Relaxed structures: amorphous W56N34B10

A learned potential made each cell by melting and quenching, and DFT then relaxed it at 0 K.

A cell of the glass, with its volume free (10 B, 34 N and 56 W atoms), relaxed in r2SCAN:
100
Lattice="10.7546 0 0 0 10.7546 0 0 0 10.7546" pbc="T T T"
W 7.548 0.692 0.217
W 2.876 6.054 0.168
W 9.493 5.953 0.358
N 8.103 7.553 0.618
W 0.846 2.456 0.659
W 2.697 0.396 0.76
N 8.288 2.582 0.852
B 1.587 4.454 1.02
W 0.182 10.066 1.03
W 3.509 3.184 1.067
B 4.476 7.944 1.166
W 5.187 10.077 1.202
W 6.461 3.553 1.28
W 5.034 5.831 1.789
N 0.499 8.259 1.806
N 6.672 0.53 1.923
B 2.868 5.028 2.22
W 0.852 6.236 2.187
W 2.541 8.684 2.211
N 0.007 2.317 2.438
W 9.226 3.619 2.357
N 9.535 5.711 2.385
W 7.88 7.117 2.578
B 2.757 1.85 2.713
N 9.699 10.369 2.71
W 4.792 1.145 2.994
N 7.193 8.93 3.012
N 5.845 4.47 3.082
W 0.925 0.666 3.205
W 1.338 3.69 3.252
W 5.12 8.383 3.302
N 8.408 2.058 3.502
W 8.038 10.747 3.494
W 0.184 8.902 3.739
W 3.982 3.789 3.911
W 2.804 6.581 3.852
W 6.753 3.001 4.069
N 9.202 7.734 4.092
N 10.344 3.952 4.336
W 9.27 5.672 4.478
W 6.433 5.917 4.458
N 6.129 1.127 4.654
W 2.659 9.502 4.694
W 2.722 1.64 5.039
W 7.425 8.268 5.036
N 2.27 3.672 5.144
N 4.491 5.387 5.096
N 0.537 1.537 5.16
W 9.419 2.367 5.202
W 5.179 10.198 5.263
N 8.762 0.357 5.386
B 7.787 4.314 5.445
N 1.006 8.942 5.748
N 2.329 6.631 5.872
W 4.297 7.314 5.899
W 1.18 5.113 6.09
W 9.913 7.999 6.078
W 10.646 10.668 6.11
W 5.14 1.949 6.443
N 6.736 9.654 6.421
N 10.103 5.927 6.484
N 3.856 9.377 6.475
B 6.329 6.843 6.564
W 5.614 4.507 6.687
N 3.196 1.883 7.089
W 8.138 5.73 7.124
W 7.906 0.373 7.245
W 8.014 3.09 7.251
W 3.203 3.93 7.545
N 1.012 3.783 7.625
B 3.458 8.762 7.697
N 0.925 0.49 7.789
W 7.481 8.35 7.833
B 9.496 9.376 7.827
N 5.77 0.772 7.984
W 2.324 6.802 7.968
W 0.98 9.163 8.21
W 10.102 6.918 8.505
W 5.13 7.272 8.459
W 1.686 2.15 8.565
B 6.945 4.493 8.689
W 9.948 0.763 8.807
N 8.173 1.799 8.903
W 6.214 2.349 9.149
N 2.897 5.154 9.11
W 5.951 10.105 9.298
W 0.772 4.762 9.506
N 10.593 2.749 9.721
W 4.929 4.775 9.706
W 7.185 6.362 9.898
W 8.679 3.756 10.01
W 3.45 8.703 10.051
W 8.806 8.822 10.098
N 1.468 9.705 10.093
N 4.206 10.556 10.241
N 2.579 2.027 10.291
N 5.107 2.944 10.626
B 5.027 6.98 10.625
W 0.869 7.725 10.563
N 9.421 10.748 10.624

A cell of the glass, with its volume free (10 B, 34 N and 56 W atoms), relaxed in r2SCAN:
100
Lattice="10.7596 0 0 0 10.7596 0 0 0 10.7596" pbc="T T T"
B 5.67 1.317 0.018
N 10.52 1.137 0.143
B 1.035 7.892 0.134
N 7.155 9.846 0.159
W 9.201 10.355 0.259
N 0.348 4.063 0.444
N 3.125 4.471 0.444
W 9.404 2.674 0.586
W 5.836 6.031 0.635
B 7.832 6.684 0.661
W 2.721 6.564 0.765
W 2.551 9.556 0.766
B 0.279 9.302 0.923
B 10.013 4.955 0.959
W 5.204 10.058 1.023
W 6.604 3.264 1.126
W 9.807 7.275 1.065
W 7.309 0.691 1.597
W 3.915 1.542 1.694
W 1.879 3.403 1.711
W 0.802 0.719 1.905
W 7.094 8.339 1.862
W 4.334 4.366 2.229
N 8.18 2.482 2.269
N 6.328 4.913 2.382
W 8.253 5.369 2.367
W 4.206 8.046 2.365
N 5.405 2.549 2.697
N 2.43 6.963 2.812
W 9.487 9.617 2.804
N 2.204 1.789 2.959
W 9.948 3.437 3.038
W 1.369 8.685 2.991
N 10.217 7.697 3.265
N 0.818 4.453 3.368
W 5.844 6.41 3.68
W 3.055 0.028 3.773
W 8.59 1.192 3.873
W 2.316 5.381 4.044
N 4.368 4.995 4.138
W 10.285 5.934 4.119
W 5.96 9.559 4.053
W 5.655 1.471 4.344
N 8.764 4.585 4.294
W 8.142 7.692 4.349
N 4.529 7.96 4.417
N 10.378 2.103 4.542
W 3.093 2.811 4.561
W 0.407 0.157 4.808
N 1.834 9.305 4.938
N 7.179 0.276 5.098
N 4.566 10.629 5.123
N 2.271 1.21 5.438
W 8.736 9.883 5.613
B 9.854 1.951 5.836
N 4.691 2.636 5.763
N 2.506 4.178 5.849
N 9.257 6.623 5.771
W 2.92 7.71 5.804
W 7.574 5.249 5.922
W 4.484 5.185 6.128
W 5.68 7.631 6.075
N 7.149 3.468 6.245
W 7.597 1.632 6.675
W 3.809 1.048 6.882
N 1.111 7.303 6.926
W 1.124 9.458 7.037
N 9.534 2.551 7.06
W 1.978 5.401 7.309
W 8.156 7.779 7.283
N 9.641 9.267 7.344
N 5.83 1.069 7.511
W 10.243 6.138 7.546
B 4.014 6.859 7.639
W 9.966 0.561 7.702
W 5.458 3.259 7.717
W 4.041 9.222 7.652
N 8.157 5.669 7.837
N 2.467 10.658 7.993
N 0.348 4.416 8.171
B 6.136 8.432 8.192
B 10.327 3.066 8.341
W 6.15 6.171 8.426
N 3.701 2.201 8.498
N 8.127 0.757 8.602
N 0.406 1.766 8.6
W 2.081 7.715 8.886
W 6.201 10.476 9.065
W 10.183 8.457 9.194
W 3.767 5.373 9.264
N 9.165 3.321 9.404
W 7.286 2.361 9.501
W 0.954 0.11 9.695
W 3.717 0.408 9.675
B 6.047 4.336 9.754
W 8.244 5.129 9.943
W 7.595 8.152 9.91
W 0.527 5.786 10.013
W 4.582 8.075 10.01
W 4.236 3.009 10.236

A cell of the glass, with its volume free (10 B, 34 N and 56 W atoms), relaxed in r2SCAN:
100
Lattice="10.7601 0 0 0 10.7601 0 0 0 10.7601" pbc="T T T"
W 2.695 5.282 0.036
N 4.086 6.905 0.152
N 6.98 9.21 0.264
W 6.458 3.172 0.377
W 1.739 1.357 0.497
W 0.237 6.411 0.48
N 3.576 0.03 0.674
N 8.287 4.05 0.69
N 9.103 0.155 0.759
W 9.343 2.235 0.937
W 5.801 7.555 1.16
N 7.714 7.052 1.313
W 5.535 10.305 1.312
N 5.352 1.765 1.401
W 3.771 3.217 1.53
B 10.518 8.323 1.609
W 1.038 3.824 1.701
W 8.408 8.916 1.726
W 0.014 10.573 1.849
N 5.57 4.285 1.89
W 2.916 7.314 1.864
N 2.732 5.058 2.136
N 10.507 5.41 2.203
W 2.996 9.938 2.34
B 0.099 2.032 2.491
B 1.218 8.686 2.545
N 8.087 2.274 2.803
N 4.661 6.957 2.893
W 9.133 4.063 2.957
W 6.142 2.781 3.18
N 4.901 10.332 3.229
W 2.101 1.615 3.319
W 5.99 5.482 3.418
W 0.25 6.925 3.363
N 3.844 2.728 3.539
N 7.72 8.74 3.511
W 5.681 8.535 3.601
N 7.979 5.602 3.719
B 10.646 0.916 3.783
W 2.559 4.266 3.995
W 9.253 9.954 4.348
W 0.199 3.094 4.612
W 1.28 9.957 4.566
N 1.501 6.103 4.695
W 8.61 7.303 4.736
W 8.555 1.705 4.799
N 4.524 5.186 4.811
W 3.95 10.533 4.963
N 6.92 2.915 5.064
N 6.411 7.357 5.199
N 7.588 0.104 5.426
W 4.873 3.23 5.425
B 10.52 8.479 5.382
B 10.703 0.943 5.498
W 8.551 4.595 5.501
N 2.865 8.982 5.655
N 3.908 1.576 5.947
N 2.68 3.921 6.032
W 6.729 9.284 6.115
W 2.887 6.108 6.168
W 0.07 6.392 6.183
N 10.419 4.209 6.317
W 5.677 5.847 6.397
W 1.956 1.266 6.517
N 8.78 6.457 6.521
N 4.367 7.272 6.796
W 1.504 8.522 6.985
W 7.046 3.086 7.065
W 10.212 10.223 7.056
W 10.093 2.297 7.229
W 4.198 9.219 7.393
N 8.393 9.38 7.47
W 5.022 1.05 7.574
B 0.16 4.498 7.708
W 7.889 0.665 7.794
W 2.556 3.791 7.938
W 7.842 5.671 8.112
N 5.909 5.821 8.467
B 1.241 1.957 8.586
N 3.953 2.555 8.623
W 1.373 6.078 8.573
W 2.039 10.676 8.671
W 4.095 6.567 8.77
N 0.289 9.475 8.832
W 5.381 3.911 8.934
W 10.009 7.627 8.921
W 6.975 9.027 8.895
N 5.16 8.315 9.029
N 4.025 10.584 8.955
B 6.576 1.997 9.102
B 10.017 5.322 9.11
N 8.064 7.39 9.312
W 8.542 3.262 9.358
W 10.283 0.722 9.654
W 0.467 3.582 9.842
W 4.496 1.397 10.248
W 7.44 0.446 10.418
W 3.786 8.989 10.409
W 8.499 5.916 10.744
W 1.086 8.939 10.67

A cell of the glass, with its volume free (10 B, 34 N and 56 W atoms), relaxed in r2SCAN:
100
Lattice="10.7292 0 0 0 10.7292 0 0 0 10.7292" pbc="T T T"
W 6.273 1.048 0.222
B 4.327 2.302 0.19
W 2.015 1.976 0.305
W 10.243 2.985 0.353
N 2.692 5.497 0.519
W 0.81 6.472 0.505
W 10.133 8.902 0.501
W 2.286 8.972 0.783
N 9.562 6.854 0.862
W 0.093 0.517 1.536
W 3.487 3.841 1.64
W 7.916 7.613 1.623
N 1.451 3.486 1.71
W 5.191 9.384 1.706
W 3.657 6.715 1.878
W 7.285 2.763 2.02
N 9.169 3.477 1.979
N 5.733 7.352 2.062
W 8.134 10.321 2.14
W 4.192 1.276 2.242
N 0.819 9.336 2.187
W 5.97 5.226 2.258
B 6.297 0.627 2.36
N 3.364 8.631 2.483
W 0.97 4.8 3.093
W 1.818 2.149 3.213
B 5.1 3.119 3.15
W 8.91 5.081 3.237
W 1.104 7.547 3.282
N 9.745 10.697 3.314
N 10.275 6.466 3.392
N 8.115 8.596 3.392
W 9.663 2.067 3.503
N 2.412 6.138 3.529
N 2.86 0.494 3.727
B 5.674 10.378 3.661
N 7.224 6.043 3.919
W 6.243 7.902 4.015
W 0.915 10.421 4.048
W 3.805 4.773 4.132
W 6.919 1.431 4.337
N 10.31 3.962 4.306
W 3.593 9.488 4.297
W 6.415 4.121 4.673
N 0.617 1.586 4.817
W 4.29 1.915 4.947
W 8.656 9.729 4.973
N 8.698 1.296 5.25
W 8.932 3.355 5.665
N 0.918 6.762 5.719
W 7.92 6.026 5.832
N 8.881 7.85 5.841
N 10.636 9.838 5.771
W 5.867 9.901 5.865
N 3.565 5.534 6.029
W 1.522 8.596 5.998
N 5.776 1.186 6.234
W 4.963 6.978 6.222
N 2.956 1.51 6.515
B 3.822 9 6.455
W 3.146 3.64 6.637
N 6.228 5.13 6.565
W 0.912 2.04 6.656
N 9.4 4.941 6.827
N 7.983 10.166 6.888
W 6.001 3.064 7.11
N 1.214 3.936 7.146
W 10.126 6.805 7.064
B 0.425 10.384 7.06
W 1.987 6.007 7.327
W 9.364 1.121 7.549
N 7.887 2.473 7.462
W 7.641 8.199 7.508
W 2.613 10.634 7.557
B 2.947 8.092 7.752
N 5.931 7.258 7.946
W 6.749 0.61 8.033
N 4.336 3.345 8.096
W 4.993 8.942 8.441
W 10.499 4.318 8.597
W 6.705 5.478 8.585
W 0.82 8.386 8.872
B 0.505 6.251 9.069
B 9.326 9.262 9.205
W 0.475 0.174 9.306
N 2.313 0.975 9.274
B 2.898 8.986 9.309
W 8.023 3.008 9.409
N 8.504 4.926 9.424
N 5.683 10.514 9.464
W 3.209 4.083 9.615
N 4.868 5.455 9.562
W 8.972 6.886 9.571
W 3.142 6.814 9.713
N 1.155 3.427 9.832
W 7.277 9.194 10.243
W 3.792 0.046 10.251
W 8.882 0.677 10.348
W 5.793 3.929 10.671
W 5.781 6.969 10.688

A cell of the glass, with its volume free (10 B, 34 N and 56 W atoms), relaxed in r2SCAN:
100
Lattice="10.7057 0 0 0 10.7057 0 0 0 10.7057" pbc="T T T"
N 8.834 2.803 0.078
W 10.213 1.497 0.343
N 8.061 5.238 0.285
W 3.818 7.453 0.521
W 6.024 5.573 0.644
B 2.318 9.466 0.823
B 3.68 5.279 0.853
N 5.253 0.002 1.01
B 6.55 10.081 0.967
W 4.413 3.272 1.107
N 0.412 4.554 1.151
W 2.395 0.978 1.276
W 7.432 3.43 1.299
W 0.078 9.807 1.467
B 9.008 8.251 1.596
W 10.634 6.743 1.782
W 6.841 8.138 1.818
N 0.516 1.112 1.991
N 5.995 2.265 1.971
W 4.136 9.585 2.254
W 1.952 4.309 2.352
N 2.92 2.532 2.455
N 6.197 6.33 2.547
N 8.619 1.655 2.57
N 3.686 7.605 2.595
W 8.504 10.392 2.574
W 1.751 8.23 2.795
N 8.313 4.189 3.004
W 4.261 5.695 2.959
W 4.571 1.431 3.149
N 5.766 8.795 3.638
W 10.243 1.651 3.82
N 0.542 3.434 3.785
W 9.885 5.228 3.822
W 8.688 7.728 3.813
W 7.212 2.562 3.89
N 3.133 4.446 4.114
W 7.01 5.336 4.054
B 5.172 10.107 4.14
B 0.181 7.389 4.18
N 1.161 0.664 4.402
W 2.324 2.478 4.58
W 1.997 6.101 4.65
W 4.046 8 4.646
N 8.404 9.659 4.55
W 10.557 9.678 4.639
W 2.828 10.321 4.765
W 4.845 3.963 5.102
N 8.908 2.428 5.194
N 7.414 6.986 5.263
W 6.603 9.176 5.576
W 5.423 0.918 5.666
B 0.098 6.175 5.675
N 6.193 2.697 5.837
W 0.037 3.752 5.916
W 8.577 0.528 5.984
N 2.878 6.926 6.149
N 5.28 7.854 6.332
W 0.731 1.029 6.439
W 7.869 3.598 6.433
W 1.267 8.424 6.383
W 8.682 5.98 6.493
N 3.033 9.454 6.63
W 5.841 6.031 6.77
W 2.741 3.389 6.993
N 10.536 6.844 6.987
N 4.426 4.586 7.068
N 7.819 9.608 7.146
W 3.263 0.805 7.167
W 9.789 9.445 7.648
W 3.745 7.778 7.774
W 5.537 2.862 7.883
W 0.802 5.281 7.897
B 9.489 4.193 7.958
W 6.258 10.606 7.995
B 9.894 0.898 8.09
N 0.981 8.805 8.365
N 5.055 9.115 8.464
W 0.443 2.633 8.631
W 8.247 2.445 8.838
N 2.484 6.417 8.751
W 7.361 5.115 8.884
N 2.983 0.251 8.995
N 2.375 3.97 9.028
W 4.298 5.112 9.181
N 8.951 8.489 9.152
N 7.585 0.632 9.366
W 0.976 10.543 9.463
W 3.304 2.233 9.648
W 5.935 7.654 9.61
B 6.026 3.508 9.965
W 1.471 7.954 10.123
W 4.213 9.944 10.132
W 9.836 4.511 10.171
N 1.367 1.753 10.269
W 6.006 1.339 10.43
N 10.666 6.553 10.369
W 8.568 7.146 10.406
W 1.77 5.304 10.46
W 8.419 9.932 10.558

A cell of the glass, with its volume free (10 B, 34 N and 56 W atoms), relaxed in r2SCAN:
100
Lattice="10.7169 0 0 0 10.7169 0 0 0 10.7169" pbc="T T T"
W 7.572 2.105 0.116
W 9.763 4.451 0.054
W 4.744 2.969 0.449
N 2.2 7.556 0.395
N 1.046 4.678 0.516
N 9.49 2.551 0.604
W 5.764 7.454 0.645
W 5.152 10.575 0.646
B 6.849 9.323 0.749
W 2.466 0.021 0.924
W 0.597 2.103 1.022
N 8.908 6.065 0.973
W 7.171 4.694 1.051
B 1.542 8.597 1.133
W 10.513 9.909 1.237
W 8.503 8.108 1.255
N 3.985 1.362 1.515
W 2.656 4.411 1.729
W 3.623 8.409 2.048
W 7.727 0.351 2.054
N 5.688 3.868 2.116
B 4.029 6.199 2.198
N 7.042 7.005 2.437
W 8.881 2.987 2.485
B 1.158 0.688 2.64
W 5.684 1.801 2.674
B 4.719 4.752 2.838
W 6.247 9.08 2.861
W 8.722 5.685 2.999
B 8.847 9.468 3.025
W 1.358 9.235 3.309
W 0.94 2.915 3.417
W 3.423 0.486 3.555
W 9.921 0.618 3.725
N 10.055 4.167 3.685
W 5.492 6.742 3.733
N 1.947 4.669 3.763
W 2.538 6.588 3.904
N 0.666 7.305 3.871
B 7.645 1.842 4.005
W 6.633 4.056 4.026
W 3.591 3.546 4.445
W 9.805 8.384 4.541
N 2.3 2.003 4.604
N 8.861 6.578 4.807
N 6.27 8.624 4.873
W 4.206 8.899 4.961
N 0.365 9.955 5.017
W 7.436 10.474 4.988
W 10.688 5.578 5.054
N 6.41 5.778 5.19
W 9.296 2.972 5.297
N 3.932 6.89 5.267
N 3.013 10.495 5.393
N 5.201 3.512 5.735
W 6.579 2.063 6.1
N 1.567 6.299 6.149
N 8.734 9.347 6.075
N 0.403 3.763 6.211
W 10.045 0.38 6.43
W 4.744 5.366 6.356
W 1.629 2.109 6.511
W 7.856 5.589 6.534
W 4.608 0.299 6.577
W 1.696 9.86 6.763
N 9.802 5.755 6.866
W 6.759 8.665 6.893
B 8.092 3.553 7.062
N 4.801 8.332 7.063
W 3.047 7.311 7.18
W 2.103 4.64 7.293
W 4.019 2.829 7.356
B 6.741 0.057 7.53
W 0.46 6.947 7.746
N 6.127 5.35 7.75
N 7.884 7.346 7.82
N 10.537 1.872 7.94
W 9.521 8.825 7.882
W 10.113 4.085 8.037
W 8.38 1.689 8.055
W 2.775 0.687 8.709
W 4.881 9.48 8.761
W 5.686 1.452 8.991
W 7.161 4.127 9.044
W 4.662 5.745 9.061
W 10.631 0.232 9.22
N 3.922 2.368 9.35
N 10.449 5.845 9.333
W 1.574 8.925 9.534
W 8.611 6.794 9.604
N 4.897 7.575 9.586
W 7.67 9.997 9.626
W 2.217 3.426 9.741
N 8.829 0.853 9.862
W 1.815 6.084 9.88
N 3.375 9.871 10.017
N 1.58 1.446 10.146
N 6.693 5.881 10.188
B 9.824 8.765 10.151
N 3.592 4.8 10.552
